Relaxed surfaces of TaLu2AlC2 (P63/mmc)

Miller indices refer to the conventional cell with roughly a = 3.3 Å, c = 20.6 Å. A slab's termination, or an adsorbate's site, needn't be the most stable one. Unless it was free, the lattice is the bulk crystal's, which may come from another functional.

A (10-10) slab (8 Al, 16 C, 16 Lu and 8 Ta atoms), relaxed in r2SCAN with the first 24 atoms held:
48
Lattice="3.2848 0 0 0 20.5761 0 0 0 29.4638" pbc="T T F"
C 1.642 1.254 12.361
C 1.642 9.034 12.361
Lu 1.642 12.902 12.361
Lu 1.642 17.962 12.361
Ta 0 0 13.31
Al 0 5.144 13.31
Ta 0 10.288 13.31
Al 0 15.432 13.31
Lu 1.642 2.614 14.258
Lu 1.642 7.674 14.258
C 1.642 11.542 14.258
C 1.642 19.322 14.258
C 0 1.254 15.206
C 0 9.034 15.206
Lu 0 12.902 15.206
Lu 0 17.962 15.206
Ta 1.642 0 16.154
Al 1.642 5.144 16.154
Ta 1.642 10.288 16.154
Al 1.642 15.432 16.154
Lu 0 2.614 17.103
Lu 0 7.674 17.103
C 0 11.542 17.103
C 0 19.322 17.103
Lu 1.642 2.455 8.562
Lu 1.642 7.833 8.562
Al 0 5.144 8.837
C 0 1.207 9.551
C 0 9.081 9.551
Ta 1.642 0.072 10.676
Ta 1.642 10.216 10.676
Al 1.642 5.144 10.99
Lu 0 2.672 11.4
Lu 0 7.616 11.4
C 0 11.505 11.403
C 0 19.359 11.403
C 1.642 1.217 18.061
C 1.642 9.071 18.061
Lu 1.642 12.96 18.064
Lu 1.642 17.904 18.064
Al 0 15.432 18.474
Ta 0 10.36 18.787
Ta 0 20.504 18.787
C 1.642 11.495 19.912
C 1.642 19.369 19.912
Al 1.642 15.432 20.627
Lu 0 12.743 20.901
Lu 0 18.121 20.901

A (0001) slab (2 Al, 4 C, 4 Lu and 2 Ta atoms), relaxed in r2SCAN with the first 5 atoms held:
12
Lattice="3.2848 0 0 -1.6424 2.8448 0 0 0 33.2856" pbc="T T F"
Ta 0 0 12.764
C 1.642 0.948 14.018
Lu 0 1.897 15.378
Al 0 0 17.908
Lu 0 1.897 20.438
Al 0 0 7.677
Lu 1.642 0.948 10.143
C 0 1.897 11.516
C 1.642 0.948 21.793
Ta 0 0 23.041
C 0 1.897 24.309
Lu 1.642 0.948 25.654

A (10-12) slab (8 Al, 16 C, 16 Lu and 8 Ta atoms), relaxed in r2SCAN with the first 18 atoms held:
48
Lattice="3.2848 0 0 0 21.3482 0 0 0 28.5145" pbc="T T F"
C 0 20.535 12.307
Lu 1.642 11.171 12.669
Ta 0 8.4 12.886
Ta 1.642 19.074 12.886
Lu 1.642 5.628 13.104
C 0 17.612 13.466
Lu 1.642 16.049 14.018
C 1.642 9.355 14.134
Al 1.642 2.683 14.257
Al 0 13.358 14.257
C 0 6.686 14.38
Lu 0 21.34 14.497
C 1.642 19.777 15.048
Lu 0 10.413 15.411
Ta 1.642 7.641 15.628
Ta 0 18.316 15.628
Lu 0 4.87 15.846
C 1.642 16.854 16.208
Lu 1.642 7.6 7.603
Lu 0 1.303 8.908
C 0 8.317 8.935
C 1.642 21.209 9.58
Al 1.642 3.77 9.748
Lu 0 6.305 10.297
Ta 1.642 9.041 10.368
Ta 0 19.846 10.362
C 1.642 18.398 10.709
Lu 0 16.837 11.224
C 0 10.051 11.394
C 1.642 7.403 11.614
Lu 1.642 0.809 11.745
Al 0 3.344 11.919
Al 1.642 14.076 11.917
Al 0 1.965 16.598
Al 1.642 12.698 16.596
Lu 0 15.232 16.769
C 0 8.638 16.901
C 1.642 5.99 17.12
Lu 1.642 20.552 17.291
C 0 18.991 17.805
Ta 0 7 18.147
Lu 1.642 9.736 18.217
Ta 1.642 17.543 18.152
Al 0 12.271 18.767
C 0 16.18 18.934
C 1.642 7.724 19.579
Lu 1.642 14.738 19.607
Lu 0 8.441 20.912

A (10-12) slab (12 Al, 24 C, 24 Lu and 12 Ta atoms), relaxed in r2SCAN with the first 18 atoms held:
72
Lattice="3.2848 0 0 0 21.3482 0 0 0 33.9983" pbc="T T F"
C 1.642 19.777 15.048
Lu 0 10.413 15.411
Ta 1.642 7.641 15.628
Ta 0 18.316 15.628
Lu 0 4.87 15.846
C 1.642 16.854 16.208
Lu 0 15.291 16.76
C 0 8.597 16.876
Al 0 1.925 16.999
Al 1.642 12.599 16.999
C 1.642 5.928 17.122
Lu 1.642 20.582 17.239
C 0 19.019 17.79
Lu 1.642 9.655 18.153
Ta 0 6.883 18.37
Ta 1.642 17.557 18.37
Lu 1.642 4.112 18.587
C 0 16.096 18.95
Lu 1.642 7.291 7.659
Lu 0 1.357 8.891
Al 1.642 4.016 8.937
C 0 8.142 8.93
C 1.642 21.285 9.661
Lu 0 6.232 10.34
Ta 1.642 8.908 10.345
Ta 0 19.934 10.423
C 1.642 18.472 10.753
Al 0 3.44 11.221
Lu 0 16.896 11.202
C 0 9.951 11.337
C 1.642 7.322 11.655
Lu 1.642 0.913 11.829
Al 1.642 14.111 11.897
C 0 20.609 12.361
Lu 1.642 11.124 12.501
Ta 0 8.321 12.958
Ta 1.642 19.086 12.969
Lu 1.642 5.498 13.106
C 0 17.633 13.449
Lu 1.642 16.091 14.018
C 1.642 9.342 14.12
Al 0 13.333 14.143
C 0 6.637 14.362
Lu 0 0.004 14.556
Al 1.642 2.579 14.621
Al 0 11.946 19.377
Lu 1.642 14.52 19.442
C 1.642 7.888 19.636
Al 1.642 1.192 19.855
C 0 5.183 19.878
Lu 0 19.781 19.981
C 1.642 18.24 20.549
Lu 0 9.027 20.892
Ta 1.642 6.204 21.04
Ta 0 16.787 21.029
Lu 0 3.401 21.498
C 1.642 15.264 21.638
Al 0 0.413 22.102
Lu 0 13.612 22.169
C 0 7.203 22.343
C 1.642 4.574 22.661
Al 1.642 11.084 22.778
Lu 1.642 18.977 22.796
C 0 17.401 23.245
Ta 1.642 15.939 23.575
Ta 0 5.617 23.653
Lu 1.642 8.292 23.658
C 0 14.588 24.338
C 1.642 6.383 25.069
Al 0 10.509 25.062
Lu 1.642 13.168 25.107
Lu 0 7.234 26.34

A (1 0 -1 14) slab (16 Al, 32 C, 32 Lu and 16 Ta atoms), relaxed in r2SCAN with the first 49 atoms held:
96
Lattice="3.2848 0 0 0 44.8278 0 0 0 29.0961" pbc="T T F"
C 1.642 29.064 11.926
C 0 0.444 12.31
Al 1.642 14.333 12.336
Lu 1.642 31.373 12.264
Al 0 36.747 12.336
C 1.642 5.808 12.362
Lu 0 19.707 12.408
C 0 22.016 12.745
Lu 0 41.278 12.843
Ta 1.642 1.862 12.989
Ta 0 24.276 12.989
Lu 0 7.274 13.134
C 0 26.537 13.232
Al 0 11.806 13.642
Lu 0 28.846 13.57
Al 1.642 34.219 13.642
C 1.642 42.745 13.616
C 0 3.28 13.667
Lu 1.642 17.179 13.713
C 1.642 19.488 14.051
Lu 1.642 38.751 14.149
Ta 1.642 21.749 14.294
Ta 0 44.163 14.294
Lu 1.642 4.747 14.44
C 1.642 24.009 14.538
Al 1.642 9.278 14.947
Lu 1.642 26.318 14.875
Al 0 31.692 14.947
C 0 40.217 14.922
C 1.642 0.753 14.973
Lu 0 14.652 15.019
C 0 16.961 15.357
Lu 0 36.223 15.454
Ta 0 19.221 15.6
Ta 1.642 41.635 15.6
Lu 0 2.219 15.746
C 0 21.482 15.844
Lu 0 23.791 16.181
C 1.642 37.69 16.227
Al 0 6.751 16.253
Lu 1.642 12.125 16.325
Al 1.642 29.165 16.253
C 0 43.053 16.279
C 1.642 14.434 16.663
Lu 1.642 33.696 16.76
Ta 1.642 16.694 16.906
Ta 0 39.108 16.906
C 1.642 18.954 17.149
Lu 1.642 44.52 17.052
Lu 0 6.758 7.634
Lu 1.642 27.362 8.422
C 1.642 8.125 8.464
Lu 1.642 4.098 8.889
C 1.642 29.391 9.097
Ta 0 9.362 9.322
C 0 5.534 9.663
C 1.642 10.842 9.82
Lu 0 24.796 9.766
C 0 27.06 10.104
Lu 0 1.521 10.23
Ta 0 29.187 10.336
Ta 1.642 6.891 10.425
Lu 0 12.352 10.422
C 1.642 2.979 10.975
C 0 8.359 11.111
Lu 1.642 22.241 11.117
C 1.642 24.528 11.405
Lu 1.642 43.817 11.541
Ta 0 4.402 11.663
Ta 1.642 26.783 11.711
Lu 1.642 9.862 11.956
Lu 1.642 21.278 17.43
Al 0 27.063 17.375
C 0 35.189 17.508
C 1.642 40.496 17.614
Lu 0 9.559 17.694
C 0 11.903 17.853
Ta 1.642 36.682 18.043
Al 1.642 3.144 18.127
Ta 0 14.211 18.169
Lu 0 41.964 18.318
C 0 16.455 18.511
Al 1.642 24.944 18.501
Lu 0 18.784 18.787
C 0 37.935 18.887
Al 0 1.196 19.132
Ta 1.642 11.792 19.489
Al 0 22.818 19.515
Lu 1.642 39.374 19.694
C 1.642 13.906 19.771
Lu 1.642 16.171 20.137
Al 1.642 43.834 20.146
Al 1.642 20.87 20.515
C 0 11.549 20.709
Al 0 41.848 21.299
Lu 0 13.57 21.441

A (10-11) slab (8 Al, 16 C, 16 Lu and 8 Ta atoms), relaxed in r2SCAN with the first 24 atoms held:
48
Lattice="3.2848 0 0 1.6424 20.7718 0 0 0 29.4529" pbc="T T F"
C 3.285 10.914 12.253
Ta 1.642 19.993 12.551
C 1.642 8.3 12.849
Al 3.285 4.316 13.256
C 3.285 18.621 13.319
Lu 1.642 12.131 13.379
Lu 1.642 1.68 13.849
Ta 3.285 9.412 13.96
Lu 1.642 17.144 14.072
Lu 1.642 6.693 14.542
C 3.285 0.203 14.602
Al 3.285 14.507 14.665
C 1.642 10.524 15.071
Ta 3.285 19.603 15.369
C 3.285 7.91 15.667
Al 1.642 3.927 16.074
C 1.642 18.231 16.137
Lu 3.285 11.741 16.197
Lu 3.285 1.29 16.667
Ta 1.642 9.022 16.778
Lu 3.285 16.754 16.89
Lu 3.285 6.303 17.36
C 3.285 20.585 17.42
Al 1.642 14.118 17.483
Lu 1.642 2.355 8.195
Al 3.285 4.979 8.813
Lu 1.642 7.672 8.92
C 3.285 0.974 8.995
Ta 3.285 20.473 9.941
C 3.285 8.761 10.079
C 1.642 19.076 10.47
Al 1.642 4.656 10.948
Lu 3.285 2.156 11.036
Lu 3.285 17.581 11.181
Ta 1.642 9.727 11.353
Lu 3.285 7.046 11.699
C 1.642 0.623 11.781
Al 1.642 14.933 12.238
C 3.285 10.162 17.903
Ta 1.642 19.202 17.969
C 1.642 7.55 18.487
C 3.285 17.937 18.914
Lu 1.642 11.435 19.053
Ta 3.285 8.718 19.37
Al 3.285 13.942 19.795
Lu 1.642 16.584 19.793
C 1.642 9.645 20.678
Lu 3.285 10.631 21.841

A (10-11) slab (12 Al, 24 C, 24 Lu and 12 Ta atoms), relaxed in r2SCAN with the first 24 atoms held:
72
Lattice="3.2848 0 0 1.6424 20.7718 0 0 0 35.0888" pbc="T T F"
C 1.642 10.524 15.071
Ta 3.285 19.603 15.369
C 3.285 7.91 15.667
Al 1.642 3.927 16.074
C 1.642 18.231 16.137
Lu 3.285 11.741 16.197
Lu 3.285 1.29 16.667
Ta 1.642 9.022 16.778
Lu 3.285 16.754 16.89
Lu 3.285 6.303 17.36
C 3.285 20.585 17.42
Al 1.642 14.118 17.483
C 3.285 10.134 17.889
Ta 1.642 19.213 18.187
C 1.642 7.521 18.485
Al 3.285 3.537 18.892
Lu 1.642 11.351 19.015
C 3.285 17.841 18.955
Lu 1.642 0.901 19.485
Ta 3.285 8.633 19.596
Lu 1.642 16.365 19.708
Lu 1.642 5.914 20.178
C 1.642 20.196 20.238
Al 3.285 13.728 20.301
Lu 1.642 2.292 8.214
C 3.285 0.933 9.028
Lu 1.642 7.504 8.961
Al 3.285 4.808 9.264
Ta 3.285 20.447 9.985
C 3.285 8.601 10.093
C 1.642 19.058 10.506
Lu 3.285 2.119 11.081
Lu 3.285 17.567 11.184
Ta 1.642 9.578 11.347
Al 1.642 4.529 11.452
C 1.642 0.604 11.821
Lu 3.285 6.945 11.779
C 3.285 10.754 12.206
Al 1.642 14.937 12.208
Ta 1.642 19.989 12.632
C 1.642 8.222 12.889
Lu 1.642 12.067 13.207
C 3.285 18.618 13.311
Al 3.285 4.25 13.672
Lu 1.642 1.698 13.87
Ta 3.285 9.379 14.033
Lu 1.642 17.176 14.072
C 3.285 0.21 14.607
Lu 1.642 6.654 14.577
Al 3.285 14.472 14.554
C 1.642 9.764 20.711
Ta 3.285 18.837 20.931
C 3.285 7.118 21.303
Al 1.642 3.178 21.446
Lu 3.285 11.007 21.83
C 1.642 17.428 21.755
Ta 1.642 8.264 22.329
Lu 3.285 0.487 22.381
Lu 3.285 15.889 22.521
C 3.285 19.756 23.048
Lu 3.285 5.522 23.064
Al 1.642 13.375 23.076
C 3.285 9.396 23.499
Ta 1.642 18.366 23.582
C 1.642 6.787 24.112
C 3.285 17.118 24.532
Lu 1.642 10.663 24.655
Ta 3.285 7.973 24.98
Al 3.285 13.154 25.412
Lu 1.642 15.786 25.43
C 1.642 8.897 26.277
Lu 3.285 9.888 27.446

A (10-13) slab (8 Al, 16 C, 16 Lu and 8 Ta atoms), relaxed in r2SCAN with the first 21 atoms held:
48
Lattice="3.2848 0 0 1.6424 22.2757 0 0 0 28.6293" pbc="T T F"
C 1.642 17.485 12.082
Al 1.642 13.165 12.344
Lu 3.285 15.865 12.437
Lu 1.642 4.546 12.875
Ta 3.285 7.323 13.001
Lu 1.642 10.101 13.126
Lu 1.642 21.057 13.564
Al 1.642 1.482 13.658
C 3.285 19.438 13.919
C 3.285 5.438 14.272
Ta 1.642 17.916 14.315
C 1.642 8.118 14.357
C 3.285 16.395 14.71
Al 3.285 12.075 14.972
Lu 1.642 14.775 15.065
Lu 3.285 3.456 15.503
Ta 1.642 6.233 15.629
Lu 3.285 9.011 15.754
Lu 3.285 19.967 16.192
Al 3.285 0.392 16.285
C 1.642 18.348 16.547
Lu 1.642 7.179 7.662
Lu 3.285 0.769 8.198
C 3.285 21.533 8.71
C 3.285 7.733 9.073
Al 1.642 3.117 9.315
Ta 1.642 20.095 9.318
C 3.285 18.607 9.472
Lu 1.642 17.037 9.771
Lu 3.285 5.569 10.175
Ta 1.642 8.275 10.582
Lu 3.285 22.209 10.972
C 1.642 20.539 11.322
Al 3.285 2.435 11.414
C 1.642 6.494 11.617
C 3.285 9.147 11.729
Ta 3.285 18.982 11.781
Ta 3.285 16.865 16.729
C 1.642 4.41 16.898
C 3.285 7.066 17.027
Al 1.642 11.346 16.999
C 1.642 15.4 17.337
Lu 3.285 13.87 17.824
Ta 3.285 5.271 18.045
Lu 1.642 7.957 18.5
Al 3.285 10.505 18.921
C 1.642 5.773 19.564
Lu 3.285 6.234 21.005

A (20-23) slab (16 Al, 32 C, 32 Lu and 16 Ta atoms), relaxed in r2SCAN with the first 51 atoms held:
96
Lattice="3.2848 0 0 1.6424 42.0277 0 0 0 29.8142" pbc="T T F"
Lu 3.285 17.203 12.08
Ta 1.642 40.872 12.146
Lu 1.642 22.514 12.213
Lu 1.642 32.973 12.445
Al 1.642 14.533 12.495
C 3.285 10.531 12.633
Ta 3.285 30.221 12.843
C 3.285 39.452 12.82
C 3.285 20.99 12.865
C 1.642 7.883 13.052
Al 3.285 3.882 13.191
Lu 1.642 27.469 13.241
Ta 1.642 19.57 13.539
Lu 1.642 37.928 13.473
Lu 1.642 1.211 13.606
Lu 1.642 11.67 13.838
Al 3.285 35.258 13.887
C 1.642 31.256 14.026
Ta 3.285 8.918 14.236
C 3.285 18.149 14.213
C 1.642 41.715 14.258
C 3.285 28.608 14.445
Lu 1.642 6.167 14.633
Al 1.642 24.607 14.584
Lu 1.642 16.625 14.865
Ta 3.285 40.295 14.932
Lu 3.285 21.936 14.998
Lu 3.285 32.395 15.231
Al 3.285 13.955 15.28
C 1.642 9.954 15.419
Ta 1.642 29.643 15.628
C 1.642 38.874 15.606
C 1.642 20.412 15.651
C 3.285 7.306 15.838
Al 1.642 3.304 15.976
Lu 3.285 26.892 16.026
Ta 3.285 18.992 16.325
Lu 3.285 37.351 16.258
Lu 3.285 0.634 16.391
Lu 3.285 11.092 16.623
Al 1.642 34.68 16.673
C 3.285 30.679 16.811
Ta 1.642 8.341 17.021
C 1.642 17.572 16.999
C 3.285 41.137 17.044
C 1.642 28.031 17.231
Lu 3.285 5.589 17.419
Al 3.285 24.029 17.369
Lu 3.285 16.048 17.651
Ta 1.642 39.717 17.717
Lu 1.642 21.359 17.784
Lu 1.642 29.09 7.612
Lu 1.642 2.264 8.017
C 3.285 0.832 8.718
Al 3.285 4.844 8.807
C 3.285 29.882 8.905
Lu 1.642 7.527 9.086
Lu 3.285 22.852 9.345
Ta 3.285 41.527 9.576
C 1.642 40.094 10.01
C 1.642 21.457 10.098
Al 1.642 25.366 10.07
C 3.285 8.531 10.32
Ta 1.642 30.695 10.286
Lu 3.285 27.959 10.389
Lu 3.285 38.557 10.613
Lu 3.285 1.872 10.836
Al 1.642 4.369 10.914
Ta 3.285 20.143 10.975
C 3.285 31.769 11.247
C 1.642 18.739 11.431
C 1.642 0.294 11.476
Al 1.642 35.842 11.493
C 1.642 29.14 11.635
Ta 1.642 9.409 11.655
Lu 3.285 6.709 11.82
Al 3.285 25.08 12.254
Al 1.642 13.484 17.623
Lu 1.642 31.871 18.048
C 3.285 9.409 18.226
Ta 3.285 29.136 18.184
C 3.285 19.822 18.434
C 3.285 38.399 18.448
C 1.642 6.752 18.62
Ta 1.642 18.418 18.889
Al 3.285 34.303 18.971
Lu 1.642 36.906 19.166
Lu 1.642 10.592 19.476
Ta 3.285 7.854 19.579
C 1.642 29.983 19.553
Al 3.285 13.183 19.807
C 3.285 17.101 19.764
Lu 1.642 15.704 20.516
Lu 3.285 30.886 20.775
C 1.642 8.658 20.955
Lu 3.285 9.462 22.246

A (1 0 -1 13) slab (16 Al, 32 C, 32 Lu and 16 Ta atoms), relaxed in r2SCAN with the first 56 atoms held:
96
Lattice="3.2848 0 0 1.6424 42.3206 0 0 0 30.181" pbc="T T F"
Al 3.285 32.392 11.863
C 1.642 40.084 12.035
Ta 3.285 0.03 12.209
C 3.285 23.872 12.152
C 1.642 18.509 12.266
C 3.285 2.297 12.383
Lu 3.285 4.615 12.649
Al 1.642 9.989 12.555
Lu 1.642 14.534 12.922
Ta 3.285 19.948 12.901
Lu 1.642 25.361 12.879
Al 1.642 29.906 13.246
Lu 3.285 35.28 13.152
C 3.285 37.598 13.419
C 1.642 21.386 13.535
C 3.285 16.023 13.649
Ta 3.285 39.865 13.592
C 3.285 42.132 13.766
Al 3.285 7.503 13.938
Lu 1.642 2.13 14.032
Lu 3.285 12.048 14.305
Ta 1.642 17.462 14.284
Lu 3.285 22.876 14.262
Lu 1.642 32.794 14.536
Al 3.285 27.42 14.629
C 1.642 35.112 14.802
C 3.285 18.9 14.918
C 1.642 13.538 15.032
Ta 1.642 37.379 14.975
C 1.642 39.646 15.149
Al 1.642 5.017 15.321
Lu 1.642 41.964 15.415
Lu 1.642 20.39 15.645
Lu 1.642 9.562 15.688
Ta 3.285 14.976 15.667
Lu 3.285 30.308 15.919
Al 1.642 24.934 16.013
C 3.285 32.626 16.185
C 1.642 16.414 16.301
C 3.285 11.052 16.415
Ta 3.285 34.893 16.358
C 3.285 37.16 16.532
Al 3.285 2.531 16.704
Lu 3.285 39.478 16.798
Ta 1.642 12.49 17.05
Lu 3.285 17.904 17.029
Lu 3.285 7.076 17.071
Lu 1.642 27.822 17.302
Al 3.285 22.449 17.396
C 1.642 30.14 17.568
C 3.285 13.928 17.685
Ta 1.642 32.407 17.741
C 1.642 8.566 17.798
C 1.642 34.674 17.915
Al 1.642 0.045 18.087
Lu 1.642 36.992 18.181
Lu 1.642 2.903 7.612
Al 1.642 38.502 8.48
Lu 3.285 0.354 8.931
C 3.285 2.66 9.19
C 3.285 6.788 9.386
Al 3.285 36.6 9.495
Ta 3.285 4.876 9.666
Lu 1.642 19.654 10.157
Lu 3.285 40.213 10.412
C 1.642 0.201 10.608
Lu 1.643 7.368 10.712
Al 1.643 34.563 10.67
Ta 1.642 2.42 10.829
C 3.285 21.069 10.899
C 1.643 4.767 11.006
Lu 3.285 17.066 11.535
Ta 1.642 22.362 11.698
Lu 1.642 37.753 11.801
Lu 1.643 4.529 18.325
Ta 3.285 9.99 18.448
Lu 1.642 15.409 18.403
C 3.285 28.01 18.718
Ta 3.285 29.941 18.954
C 3.285 6.048 19.121
C 1.642 11.436 19.096
Al 1.643 40.283 19.264
C 3.285 32.265 19.388
Lu 3.285 34.559 19.573
Ta 1.642 7.54 19.769
Lu 3.285 12.916 19.79
Lu 3.285 2.08 19.94
Al 3.285 38.286 20.432
C 1.642 3.6 20.494
C 3.285 8.918 20.486
Ta 3.285 5.098 20.941
Lu 1.642 31.924 20.925
Lu 1.642 10.378 21.213
Al 1.642 36.383 21.456
C 1.642 6.363 21.761
Lu 3.285 7.755 22.552

A (20-21) slab (16 Al, 32 C, 32 Lu and 16 Ta atoms), relaxed in r2SCAN with the first 56 atoms held:
96
Lattice="3.2848 0 0 1.6424 41.2503 0 0 0 30.4379" pbc="T T F"
Al 1.642 25.463 11.877
C 1.642 0.924 12.082
Ta 1.642 30.594 12.232
C 3.285 19.015 12.382
C 1.642 8.686 12.618
Lu 3.285 22.873 12.648
Al 1.642 35.726 12.586
Lu 1.642 12.544 12.885
Ta 1.642 40.858 12.941
Lu 3.285 27.922 12.997
Lu 1.642 17.593 13.234
Al 3.285 4.739 13.296
C 3.285 31.78 13.264
C 1.642 21.451 13.501
Ta 3.285 9.871 13.651
C 3.285 39.542 13.801
Al 3.285 15.003 14.005
C 1.642 29.213 14.037
Lu 1.642 2.15 14.067
Lu 1.642 33.071 14.304
Lu 1.642 7.198 14.416
Ta 3.285 20.135 14.36
C 1.642 11.057 14.683
Al 3.285 25.266 14.715
Lu 1.642 38.12 14.653
C 3.285 0.728 14.92
Ta 3.285 30.398 15.07
C 1.642 18.818 15.22
Al 3.285 35.53 15.424
C 3.285 8.49 15.456
Lu 1.642 22.677 15.486
Lu 3.285 12.348 15.723
Lu 1.642 27.725 15.835
Ta 3.285 40.662 15.779
Al 1.642 4.543 16.134
Lu 3.285 17.397 16.072
C 1.642 31.584 16.102
C 3.285 21.255 16.339
Ta 1.642 9.675 16.489
C 1.642 39.345 16.639
Al 1.642 14.807 16.843
Lu 3.285 1.953 16.905
C 3.285 29.017 16.875
Lu 3.285 32.875 17.142
Ta 1.642 19.939 17.198
Lu 3.285 7.002 17.254
C 3.285 10.86 17.521
Lu 3.285 37.924 17.491
Al 1.642 25.07 17.553
C 1.642 0.532 17.758
Ta 1.642 30.202 17.908
C 3.285 18.622 18.058
C 1.642 8.293 18.294
Lu 3.285 22.48 18.324
Al 1.642 35.334 18.262
Lu 1.642 12.152 18.561
Lu 1.642 2.442 8.386
Lu 1.642 7.772 8.737
Al 3.285 5.09 8.829
C 3.285 1.119 9.272
Al 3.285 25.587 9.701
C 3.285 8.939 9.818
Lu 1.642 22.884 9.758
Lu 1.642 28.243 10.091
Ta 3.285 41.157 10.296
C 3.285 21.569 10.698
C 1.642 39.808 10.915
Al 1.642 4.906 10.975
Ta 1.642 9.986 11.02
Lu 3.285 2.422 11.235
C 3.285 29.507 11.163
Lu 3.285 7.342 11.557
Ta 1.642 20.364 11.734
Lu 3.285 38.362 11.708
C 3.285 11.22 11.835
Ta 1.642 40.439 18.401
Lu 3.285 27.544 18.769
Lu 1.642 17.133 18.913
C 3.285 31.427 18.946
Ta 3.285 9.538 19.116
Al 3.285 14.615 19.141
C 1.642 21.014 19.187
C 3.285 39.243 19.43
C 1.642 28.878 19.75
Ta 3.285 19.68 19.821
Lu 1.642 32.787 19.993
C 1.642 10.585 20.318
Lu 1.642 37.957 20.404
Ta 3.285 30.12 20.534
Al 3.285 35.325 20.62
C 1.642 18.461 20.862
Al 1.642 14.477 21.293
Lu 3.285 11.769 21.384
Lu 3.285 17.146 21.757
C 1.642 31.148 21.76
Lu 3.285 32.243 22.826

A (10-14) slab (10 Al, 20 C, 20 Lu and 10 Ta atoms), relaxed in r2SCAN with the first 36 atoms held:
60
Lattice="3.2848 0 0 0 23.5129 0 0 0 31.0467" pbc="T T F"
C 0 8.265 11.981
Lu 1.642 3.504 12.599
Lu 0 21.211 12.639
C 1.642 19.562 12.811
Al 1.642 0.371 13.034
Ta 0 6.25 13.034
Al 1.642 12.128 13.034
Ta 0 18.006 13.034
C 1.642 16.45 13.257
Lu 0 14.801 13.429
Lu 1.642 8.996 13.469
C 0 4.235 14.087
C 1.642 6.888 14.471
Lu 0 2.127 15.088
Lu 1.642 19.834 15.129
C 0 18.185 15.3
Ta 1.642 4.873 15.523
Al 0 10.751 15.523
Ta 1.642 16.629 15.523
Al 0 22.508 15.523
C 0 15.073 15.746
Lu 1.642 13.424 15.918
Lu 0 7.619 15.958
C 1.642 2.858 16.576
C 0 5.511 16.96
Lu 1.642 0.75 17.578
Lu 0 18.458 17.618
C 1.642 16.809 17.79
Ta 0 3.496 18.013
Al 1.642 9.374 18.013
Ta 0 15.253 18.013
Al 1.642 21.131 18.013
C 1.642 13.696 18.236
Lu 1.642 6.242 18.448
Lu 0 12.048 18.408
C 0 1.481 19.066
Lu 0 0.363 7.518
Lu 1.642 6.598 7.741
C 1.642 22.298 7.888
Al 1.642 2.879 8.327
C 1.642 19.302 8.302
Ta 0 20.808 8.315
Lu 0 17.7 8.366
C 0 7.103 9.179
Lu 0 4.86 10.046
Lu 1.642 22.719 10.21
Al 0 1.812 10.424
C 0 20.993 10.357
Ta 1.642 19.373 10.607
Ta 1.642 7.496 10.737
C 0 17.824 10.729
Lu 1.642 16.202 10.895
C 1.642 5.604 11.58
C 1.642 4.14 19.473
Al 0 8.355 19.954
Ta 1.642 2.246 20.305
Lu 0 4.888 21.031
Al 1.642 7.322 21.783
C 0 2.595 21.854
Lu 1.642 2.941 23.335

A (10-14) slab (10 Al, 20 C, 20 Lu and 10 Ta atoms), relaxed in r2SCAN with the first 20 atoms held:
60
Lattice="3.2848 0 0 0 23.5129 0 0 0 28.071" pbc="T T F"
C 1.642 16.45 11.769
Lu 0 14.801 11.941
Lu 1.642 8.996 11.981
C 0 4.235 12.599
C 1.642 6.888 12.983
Lu 0 2.127 13.6
Lu 1.642 19.834 13.641
C 0 18.185 13.812
Ta 1.642 4.873 14.035
Al 0 10.751 14.035
Ta 1.642 16.629 14.035
Al 0 22.508 14.035
C 0 15.073 14.259
Lu 1.642 13.424 14.43
Lu 0 7.619 14.471
C 1.642 2.858 15.088
C 0 5.511 15.472
Lu 1.642 0.75 16.09
Lu 0 18.458 16.13
C 1.642 16.809 16.302
C 0 6.972 7.99
Lu 1.642 22.452 8.503
Lu 0 4.886 8.571
C 0 20.882 8.885
Ta 1.642 7.475 9.131
Al 0 1.496 9.33
Al 0 13.366 9.331
C 0 17.88 9.314
Ta 1.642 19.372 9.317
Lu 0 10.292 9.355
Lu 1.642 16.232 9.399
C 1.642 5.582 10.093
C 0 8.296 10.586
Lu 1.642 3.507 11.097
Lu 0 21.315 11.197
Al 1.642 0.412 11.431
Al 1.642 12.116 11.373
C 1.642 19.586 11.355
Ta 0 6.25 11.596
Ta 0 17.963 11.621
Ta 0 15.295 16.45
Ta 0 3.496 16.475
Al 1.642 9.334 16.64
C 1.642 13.673 16.716
Al 1.642 21.142 16.698
Lu 0 11.944 16.874
Lu 1.642 6.239 16.974
C 0 1.449 17.485
C 1.642 4.164 17.978
Al 0 8.25 18.741
Lu 1.642 17.026 18.672
Al 0 19.892 18.74
Lu 0 22.966 18.716
Ta 1.642 13.887 18.754
C 0 15.379 18.757
Ta 1.642 2.27 18.94
C 0 12.377 19.186
Lu 0 4.859 19.499
Lu 1.642 10.806 19.568
C 0 2.774 20.081
